Relaxed structures: amorphous Si50Al29Y21 oxynitride with 12% N

A learned potential made each cell by melting and quenching, and DFT then relaxed it at 0 K.

A cell of the glass, with its volume free (Al11N7O54Si18Y8), relaxed in r2SCAN+rVV10:
98
Lattice="10.7371 0 0 0 10.7371 0 0 0 10.7371" pbc="T T T"
Si 3.14 6.862 0.011
Al 7.12 0.741 0.093
O 6.947 5.233 0.091
Si 4.045 0.251 0.518
O 7.036 7.773 0.508
O 3.703 1.841 0.8
Y 10.572 5.876 0.949
O 2.041 6.179 0.977
O 6.074 3.268 1.073
O 4.223 7.484 1.12
O 1.209 9.24 1.087
O 7.46 0.344 1.74
Y 1.652 2.823 1.659
Si 4.649 2.857 1.687
O 8.872 4.532 1.722
O 3.532 3.998 1.85
Al 6.964 4.696 1.848
Al 5.902 7.554 1.825
O 3.975 10.294 2.011
N 9.738 1.929 2.316
O 10.357 7.445 2.283
Si 0.272 8.888 2.394
O 9.815 9.99 2.412
O 5.87 5.929 2.457
Si 8.843 0.516 2.627
O 0.838 4.589 2.801
Si 8.957 3.322 2.855
Y 3.594 5.882 2.917
O 1.828 1.164 3.057
O 5.008 2.159 3.1
Al 2.623 10.338 3.222
N 7.31 3.656 3.441
Y 5.797 0.142 3.541
O 6.098 8.438 3.471
O 1.384 9.113 3.575
O 8.032 0.497 4.042
N 9.623 3.815 4.429
Si 0.357 4.729 4.368
Al 5.744 3.232 4.488
O 4.477 4.441 4.503
O 8.237 6.15 4.533
O 3.722 10.265 4.617
Si 8.064 4.587 4.718
O 2.712 6.654 4.724
Y 0.568 1.79 4.765
O 0.156 6.193 5.01
Si 6.71 8.437 5.027
O 8.363 8.512 5.046
O 1.424 3.854 5.246
O 10.133 0.212 5.37
O 5.716 1.757 5.46
Al 8.521 10.278 5.483
Al 9.374 7.067 5.633
N 6.472 10.013 5.635
Al 1.443 7.478 5.728
O 6.975 4.199 5.874
O 1.945 0.778 6.106
Y 3.16 4.937 6.11
O 6.227 7.374 6.233
Si 3.128 10.413 6.152
O 10.629 8.181 6.301
Si 5.8 0.562 6.537
N 2.371 9.027 6.788
O 4.336 0.187 7.113
O 8.69 6.058 7.069
Y 0.345 10.216 7.197
Al 6.838 5.181 7.342
O 2.117 6.571 7.267
O 8.807 10.111 7.285
O 4.985 5.016 7.499
O 6.772 0.895 7.811
Si 5.93 7.809 7.81
Si 2.781 7.876 7.976
O 0.215 1.868 8.148
O 4.389 7.803 8.063
O 2.746 3.837 8.3
Si 7.632 10.336 8.333
O 10.66 4.659 8.366
O 6.603 9.113 8.386
Si 9.245 5.381 8.494
O 7.864 4.311 8.566
Al 1.037 3.353 8.699
O 6.656 6.627 8.696
Si 4.19 4.444 8.856
O 5.232 3.374 9.401
O 0.424 10.118 9.478
N 2.336 7.988 9.659
O 8.24 10.554 9.803
O 3.869 5.698 9.853
N 9.158 6.405 9.853
Y 10.018 1.373 9.978
Al 6.861 3.609 10.007
Si 7.53 6.641 10.207
O 7.916 2.24 10.329
Si 1.641 9.436 10.284
O 2.853 10.535 10.294
O 0.756 3.042 10.47
O 5.502 0.201 10.635

A cell of the glass, with its volume free (Al10N8O53Si19Y8), relaxed in r2SCAN+rVV10:
98
Lattice="10.8678 0 0 0 10.8678 0 0 0 10.8678" pbc="T T T"
O 1.735 8.904 0.025
Si 2.928 3.002 0.056
O 8.502 1.405 0.335
O 6.766 5.48 0.338
Y 5.523 10.14 0.356
O 6.047 1.341 0.636
Si 5.764 6.648 0.669
Si 0.303 9.513 0.675
N 9.961 5.799 0.934
O 3.406 10.656 0.949
Si 9.414 4.225 1.218
O 6.556 8.042 1.193
O 0.684 0.097 1.317
O 2.558 2.249 1.51
O 1.779 6.46 1.537
O 10.543 3.14 1.743
O 10.522 8.557 1.742
O 4.749 6.218 1.838
Al 0.017 6.913 2.03
Al 2.211 0.453 2.203
O 8.092 3.987 2.188
Y 7.39 1.478 2.424
O 6.687 10.259 2.359
Al 1.24 2.98 2.562
Si 6.765 8.691 2.768
Si 2.062 5.88 3.076
O 2.147 4.291 3.16
O 6.108 3.022 3.358
Si 4.884 6.649 3.396
O 2.544 10.078 3.416
O 1.174 1.489 3.474
Si 7.098 4.319 3.515
O 5.359 8.217 3.469
O 8.03 8.275 3.633
N 0.583 6.435 3.702
O 3.324 6.549 3.851
N 6.118 5.647 4.003
O 7.411 1.235 4.72
O 8.177 4.218 4.706
Al 0.298 1.021 4.94
Si 2.991 10.383 4.913
O 4.304 0.377 5.002
O 9.696 10.814 5.097
Si 0.511 6.795 5.316
Y 5.464 2.155 5.397
O 0.245 8.475 5.494
O 10.611 2.487 5.678
Y 8.709 8.285 5.652
Si 8.327 0.496 5.809
Si 6.003 5.734 5.758
N 1.624 0.121 5.897
O 9.965 6.33 5.924
O 4.816 6.808 5.939
O 2.843 8.915 5.926
Al 8.713 5.115 6.089
O 1.765 6.428 6.236
O 5.531 4.25 6.276
N 7.432 6.407 6.432
Si 1.25 9.406 6.406
O 7.454 10.118 6.44
Al 3.274 7.219 6.497
O 8.696 1.397 7.118
Si 9.847 2.595 7.111
O 4.524 1.947 7.3
O 9.093 3.996 7.33
Y 2.598 1.361 7.948
O 0.885 9.193 7.927
O 8.903 8.792 8.034
O 2.387 3.715 8.067
Al 7.196 6.712 8.239
Al 7.351 9.695 8.201
O 3.49 7.272 8.271
N 0.068 2.348 8.381
Y 4.757 3.738 8.483
N 6.272 8.276 8.591
O 6.26 5.306 8.724
Si 0.994 3.661 8.885
Al 10.379 8.824 8.941
Si 4.66 8.187 9.03
O 0.418 5.14 9.293
O 8.6 6.059 9.253
O 7.011 0.099 9.425
O 6.829 2.891 9.499
N 4.031 9.687 9.454
O 1.749 0.378 9.712
Al 7.485 4.575 9.837
O 10.812 7.387 9.843
O 3.801 2.152 9.886
Si 10.019 5.967 10.078
Si 7.141 1.512 10.286
Y 2.34 6.493 10.3
O 10.218 9.975 10.281
O 1.336 3.075 10.419
Si 2.731 10.158 10.383
Y 10.61 1.437 10.516
O 9.049 3.884 10.523
O 4.636 7.245 10.461
O 3.37 4.563 10.711

A cell of the glass, with its volume free (Al11N7O56Si19Y8), relaxed in r2SCAN+rVV10:
101
Lattice="10.7338 0 0 0 10.7338 0 0 0 10.7338" pbc="T T T"
Si 1.537 9.805 0.038
Si 6.862 0.805 0.208
Y 9.378 8.982 0.341
O 3.932 2.445 0.41
O 3.198 6.888 0.363
O 8.401 0.298 0.465
Al 10.095 1.225 0.513
O 0.722 2.465 0.57
O 0.842 5.228 0.685
N 5.797 6.409 0.728
O 6.708 2.328 0.778
Al 1.428 6.893 0.768
O 9.396 3.996 1.099
O 5.692 0.18 1.192
Y 7.191 4.375 1.253
O 2.227 10.04 1.439
Si 4.397 6.882 1.546
O 9.999 7.146 1.653
Al 5.137 1.961 1.834
Y 2.071 3.382 1.842
Al 10.208 5.295 2.024
O 10.347 0.527 2.207
O 7.968 8.565 2.2
O 4.545 8.289 2.342
O 1.691 7.398 2.441
O 5.312 3.73 2.478
O 8.356 5.711 2.652
N 3.66 5.762 2.739
Si 8.755 7.283 2.79
O 3.48 1.914 2.868
Y 6.161 9.733 3.077
O 6.139 1.445 3.327
Y 2.681 9.103 3.275
N 0.879 5.076 3.371
Si 2.104 6.212 3.501
Si 0.208 0.938 3.629
O 0.776 2.474 3.582
Si 4.668 4.678 3.61
Si 3.152 0.992 4.143
O 4.203 10.49 4.165
O 9.334 7.429 4.296
N 1.59 0.136 4.383
O 5.952 5.289 4.505
O 9.716 0.902 4.71
O 6.524 8.367 4.662
Si 6.596 1.734 4.815
O 2.27 7.124 4.916
O 7.762 2.832 4.993
N 3.721 4.406 5.063
O 7.241 0.213 5.187
Y 0.796 3.879 5.234
O 9.111 4.955 5.303
O 2.934 1.837 5.565
Si 9.227 6.569 5.684
Si 8.781 0.193 5.805
Si 4.959 5.405 5.833
O 5.467 2.009 5.958
Si 8.531 3.684 6.145
Si 6.511 7.832 6.137
O 9.558 9.511 6.137
Al 1.859 0.575 6.293
O 5.106 6.945 6.303
O 10.693 6.526 6.372
O 9.948 2.996 6.633
Al 3.943 3.055 6.552
Al 1.553 7.093 6.555
N 7.976 7.075 6.699
O 3.263 10.437 7.025
O 2.113 3.518 7.085
O 8.464 0.909 7.235
O 5.055 4.544 7.23
O 6.562 9.03 7.344
O 7.668 3.945 7.44
O 1.28 8.739 7.361
Y 5.641 0.378 7.547
N 0.459 0.518 7.464
Si 10.55 9.696 7.461
O 2.183 5.99 7.8
Al 9.868 1.767 7.979
Al 8.023 8.267 8.129
Si 2.742 9.372 8.125
O 4.179 2.184 8.258
Si 1.762 4.474 8.327
O 3.689 8.146 8.265
Al 6.598 4.698 8.527
O 9.576 9.041 8.591
O 6.119 6.472 8.713
O 0.304 4.385 8.908
Y 4.034 6.269 9.151
O 6.437 0.602 9.411
O 2.93 4.191 9.475
O 2.501 10.126 9.51
O 9.639 2.233 9.661
Si 4.179 3.037 9.66
O 5.469 4.019 9.705
O 7.731 7.989 9.905
O 7.751 5.279 10.001
Si 6.847 6.644 10.191
Al 10.48 3.712 10.436
O 0.142 10.576 10.493
O 0.902 8.272 10.585

A cell of the glass, with its volume free (Al12N8O56Si19Y8), relaxed in r2SCAN+rVV10:
103
Lattice="10.9624 0 0 0 10.9624 0 0 0 10.9624" pbc="T T T"
O 3.074 5.125 0.005
O 7.601 8.609 0.037
O 10.886 8.946 0.094
Y 0.395 2.4 0.236
O 2.544 2.422 0.224
O 4.196 0.249 0.506
O 4.883 2.703 0.49
Si 6.461 3.227 0.569
Si 1.556 5.42 0.602
O 2.83 8.928 0.634
Si 4.261 9.563 0.725
Al 8.43 0.876 0.898
Y 9.726 7.332 0.955
O 1.083 6.877 1.063
O 7.241 6.303 1.242
Al 3.32 3.682 1.403
Al 7.084 9.295 1.586
O 10.007 1.186 1.745
Al 1.535 8.624 1.718
O 7.146 0.138 1.803
O 1.529 4.261 1.819
O 9.442 5.247 1.956
N 6.958 3.716 2.12
N 5.302 9.298 2.053
O 0.943 10.284 2.119
O 8.597 8.795 2.25
Si 7.836 5.136 2.269
O 4.222 4.815 2.407
O 2.971 2.419 2.765
Al 5.66 0.023 2.893
Si 10.858 0.233 2.884
N 10.504 7.463 3.277
O 2.38 8.152 3.25
O 5.323 1.731 3.447
O 3.816 10.882 3.629
Si 9.46 8.743 3.651
Al 6.388 3.079 3.776
O 7.949 5.647 3.822
Al 9.811 5.769 3.758
Si 3.713 1.5 3.872
O 0.479 1.35 3.973
Y 1.437 3.396 4.014
Si 4.288 5.249 3.952
N 9.956 10.313 4.032
O 10.288 4.031 4.1
Y 4.227 8.764 4.191
O 4.976 6.693 4.304
O 6.407 10.238 4.287
O 7.75 2.299 4.548
O 2.719 5.202 4.55
O 5.42 4.257 4.655
O 8.242 8.318 4.71
Y 1.359 7.117 4.794
Al 9.075 3.33 5.13
O 3.066 1.965 5.288
Al 10.552 0.502 5.421
Si 7.361 9.535 5.358
O 10.361 6.051 5.478
Y 6.839 6.312 5.667
O 2.873 8.126 5.991
O 9.654 1.947 6.06
O 6.164 8.547 6.081
O 7.99 4.358 6.16
Al 7.869 1.384 6.291
N 8.176 10.554 6.369
N 0.817 10.845 6.611
O 6.44 2.32 6.828
O 10.941 8.081 6.758
Si 9.93 6.707 6.914
O 4.561 10.405 6.885
O 8.387 7.041 7.07
Y 2.915 0.729 7.187
Si 6.845 3.816 7.24
O 5.743 5.002 7.434
Si 5.51 9.253 7.443
Si 0.483 9.486 7.486
Si 2.903 7.9 7.594
O 10.509 5.724 8.046
O 4.514 8.045 8.021
O 2.648 6.406 8.118
Al 8.384 10.387 8.203
O 8.348 1.202 8.323
O 1.906 9.046 8.252
N 6.807 9.459 8.526
O 7.708 3.738 8.622
O 10.163 9.76 8.612
O 3.784 1.513 9.056
Y 4.369 5.718 9.121
Si 8.365 2.446 9.35
Al 10.07 4.852 9.433
O 9.884 3.058 9.589
O 6.327 6.882 9.675
Si 6.471 8.555 9.87
O 0.593 0.535 10.165
O 8.781 5.808 10.232
Si 10.527 10.276 10.238
O 5.023 8.969 10.385
O 9.013 10.823 10.539
Si 3.831 1.581 10.642
O 6.247 4.583 10.565
O 0.454 4.772 10.552
Si 7.22 5.889 10.612
N 7.639 2.219 10.865

A cell of the glass, with its volume free (Al11N7O56Si19Y8), relaxed in r2SCAN+rVV10:
101
Lattice="10.9033 0 0 0 10.9033 0 0 0 10.9033" pbc="T T T"
O 3.817 5.751 0.007
O 1.141 2.768 0.078
Si 9.279 6.676 0.094
Si 4.553 4.328 0.321
O 7.734 6.7 0.341
N 6.744 2.032 0.448
Si 0.337 8.118 0.581
O 2.414 0.821 1.249
Si 2.199 2.437 1.263
N 3.557 3.442 1.334
O 5.92 4.634 1.295
Si 9.861 10.721 1.272
O 5.2 7.618 1.352
Si 4.417 9.03 1.393
O 0.262 9.544 1.383
Al 6.485 6.49 1.55
N 10.342 6.939 1.451
O 5.647 10.165 1.609
Si 6.784 2.991 1.8
O 10.565 1.055 1.975
O 8.205 3.704 2.212
O 1.721 5.581 2.256
O 8.695 10.15 2.274
N 3.234 9.243 2.572
O 1.569 2.934 2.737
Si 0.296 6.101 2.688
Al 2.814 4.346 2.821
O 6.333 2.164 3.11
N 7.418 6.592 3.145
Y 6.74 0.046 3.215
O 10.122 4.996 3.15
Y 10.295 2.792 3.261
Y 1.55 10.787 3.327
Al 8.32 5.053 3.366
Y 9.273 8.362 3.444
O 0.296 7.255 3.807
Si 3.835 8.992 4.103
O 3.617 4.849 4.246
O 4.794 7.746 4.351
O 7.324 9.062 4.384
Al 6.466 7.403 4.5
O 4.863 10.395 4.522
O 0.176 1.299 4.614
O 10.643 9.728 4.607
O 3.015 1.403 4.655
O 8.178 4.386 4.924
N 2.511 9.275 5.136
Si 4.297 0.771 5.394
O 10.595 3.597 5.53
Al 10.19 0.186 5.644
Si 3.305 5.165 5.813
Y 0.754 7.788 5.807
O 8.394 0.078 5.972
O 5.62 1.5 6.019
O 1.932 6.007 5.984
O 9.348 8.015 5.997
Si 9.111 3.917 6.145
O 7.001 7.2 6.149
Al 7.861 9.177 6.072
Y 1.421 2.461 6.176
O 3.288 3.676 6.509
O 4.46 5.992 6.68
Si 2.947 9.63 6.711
O 8.433 2.578 6.752
O 3.542 0.272 6.859
Al 7.238 1.334 6.867
Al 8.478 6.76 6.961
O 0.363 0.642 7.058
O 4.096 8.647 7.218
N 9.229 5.171 7.31
O 6.741 9.563 7.378
O 1.559 9.318 7.545
Si 4.308 7.15 7.794
Y 4.219 2.383 8.13
O 9.981 9.798 8.259
Si 0.544 10.441 8.262
O 2.01 2.634 8.449
O 6.502 1.62 8.523
O 8.253 7.69 8.477
Si 6.799 8.434 8.555
O 3.013 6.889 8.716
O 5.621 7.354 8.736
O 10.512 3.404 8.911
Si 9.34 4.542 8.88
O 7.938 4.043 9.416
Si 1.113 3.444 9.509
Al 8.966 9.432 9.607
O 1.268 10.754 9.649
O 1.602 4.987 9.735
O 3.951 1.018 9.761
Al 6.774 2.898 9.774
O 5.099 3.715 9.786
O 7.168 9.383 9.854
O 9.871 5.62 9.982
Si 2.509 6.264 10.103
O 9.95 8.154 10.395
Y 5.839 0.175 10.494
Al 2.749 0.032 10.56
O 9.319 10.769 10.691
O 1.67 7.499 10.842
O 3.853 9.564 10.837

A cell of the glass, with its volume free (Al11N8O53Si19Y7), relaxed in r2SCAN+rVV10:
98
Lattice="10.81 0 0 0 10.81 0 0 0 10.81" pbc="T T T"
O 7.526 10.694 0.14
O 4.162 6.29 0.152
O 8.454 4.705 0.306
Si 5.836 6.546 0.349
O 9.411 2.023 0.403
O 4.582 3.373 0.485
Si 2.923 7.387 0.691
O 0.532 3.548 1.029
O 2.996 0.161 1.272
O 1.732 6.591 1.347
O 10.302 8.991 1.569
O 5.531 10.341 1.584
Si 8.147 5.381 1.768
N 6.504 6.084 1.803
O 3.756 8.242 1.811
Si 7.118 10.392 1.757
O 9.22 6.631 1.903
O 7.656 8.892 2.037
Y 0.791 10.615 2.144
Al 4.163 3.378 2.221
Si 4.269 0.274 2.29
Si 9.108 8.249 2.331
O 4.818 1.779 2.569
Si 1.056 3.459 2.557
O 2.586 3.877 2.558
O 7.703 0.613 2.814
O 0.91 1.944 3.148
N 7.815 4.414 3.118
Y 0.609 6.879 3.134
Si 6.335 5.316 3.345
O 1.688 8.788 3.268
Si 3.308 8.768 3.341
O 0.186 4.567 3.409
N 5.054 4.226 3.607
Y 6.876 2.423 3.671
N 3.85 10.33 3.733
O 9.47 8.156 3.916
O 10.529 10.785 3.97
O 3.86 7.785 4.447
O 6.339 6.283 4.675
Al 0.532 1.233 4.865
Al 0.111 4.575 5.194
Y 8.963 9.987 5.194
O 5.508 1.193 5.272
Si 4.555 4.138 5.325
O 1.124 6.069 5.306
Al 3.963 0.29 5.4
Al 4.855 6.92 5.496
O 3.495 2.931 5.587
O 2.22 0.862 5.661
O 7.936 1.81 5.797
N 0.669 2.929 5.754
O 7.054 9.186 5.795
N 3.788 5.507 5.944
N 6.082 3.689 6.005
O 9.374 4.647 6.007
Si 6.392 2.073 6.335
Si 2.168 2.4 6.32
O 10.421 0.695 6.424
Si 2.27 6.007 6.519
Y 7.47 5.417 6.575
O 5.648 7.288 6.998
O 4.192 10.584 7.11
Y 9.557 2.694 7.171
Si 6.733 8.47 7.177
O 9.609 9.212 7.263
O 2.384 7.367 7.383
O 1.518 4.851 7.462
O 8.006 7.373 7.681
O 6.227 1.448 7.83
Al 10.404 10.629 7.939
O 2.247 2.409 7.978
Si 5.379 0.062 8.158
O 8.099 4.2 8.429
Si 9.37 8.027 8.385
N 6.417 9.591 8.421
O 10.726 7.221 8.612
O 1.062 9.865 8.588
O 9.232 0.919 8.735
Si 1.641 3.811 8.689
Al 1.45 8.083 8.663
O 4.71 3.642 8.772
O 0.17 3.222 9.234
O 4.705 0.694 9.58
Al 5.244 2.401 9.821
O 8.857 8.668 9.756
Si 7.48 4.243 9.905
O 2.386 4.503 9.893
Y 2.592 10.769 9.922
Al 7.228 9.165 9.988
Al 4.099 4.625 10.072
O 6.221 5.333 10.05
Al 8.3 1.282 10.167
O 7.013 2.621 10.18
O 2.486 8.317 10.188
O 6.19 7.977 10.641
O 0.977 1.123 10.732
Si 0.066 2.47 10.755
